Relaxed structures: I41md NbP(001) on I41md TaP(001)

1 cell of NbP(001) on 1 of TaP(001), with [010] along [010]; the film is strained by −0.5% and −0.5% in the plane and +0.5% along its normal. The learned potential PET-MAD placed the film on the substrate, for up to three pairs of terminations. DFT then relaxed up to 6 Å on each side of the interface, with the rest of the substrate held and the rest of the film rigid, and the same atoms of each slab alone.

The interface (5 Nb, 10 P and 5 Ta atoms), relaxed in r2SCAN+rVV10:
20
Lattice="3.3177 0 0 0 3.3177 0 0 0 40.32" pbc="T T F"
P 1.663 1.647 7.022
Ta 0.007 3.304 7.937
P 0.003 1.648 9.876
Ta 1.66 3.307 10.843
P 0 0 12.717
Ta 1.659 1.659 13.661
P 1.658 0 15.551
Ta 3.317 1.659 16.503
P 1.658 1.659 18.379
Ta 3.317 0.001 19.27
Nb 1.658 1.659 21.11
P 3.317 0.001 22.007
Nb 1.658 0.001 23.902
P 3.317 1.66 24.863
Nb 3.316 0.001 26.768
P 1.659 1.661 27.722
Nb 3.316 1.667 29.616
P 1.657 0.007 30.59
Nb 1.653 1.67 32.528
P 3.312 0.009 33.424

The slab of I41md TaP(001) alone (5 P and 5 Ta atoms), relaxed in r2SCAN+rVV10:
10
Lattice="3.3177 0 0 0 3.3177 0 0 0 25.6" pbc="T T F"
P 1.663 1.647 6.763
Ta 0.007 3.304 7.678
P 0.003 1.648 9.616
Ta 1.66 3.307 10.583
P 0 0 12.458
Ta 1.659 1.659 13.402
P 1.659 0 15.294
Ta 0 1.659 16.249
P 1.659 1.661 18.154
Ta 0 0.002 18.98

The strained slab of I41md NbP(001) alone (5 Nb and 5 P atoms), relaxed in r2SCAN+rVV10:
10
Lattice="3.3177 0 0 0 3.3177 0 0 0 25.6" pbc="T T F"
Nb 1.657 1.663 6.619
P 3.316 0.004 7.446
Nb 1.658 0.004 9.36
P 3.317 1.663 10.329
Nb 0 0.004 12.234
P 1.66 1.665 13.188
Nb 0 1.67 15.082
P 1.658 0.01 16.056
Nb 1.654 1.673 17.994
P 3.313 0.012 18.889
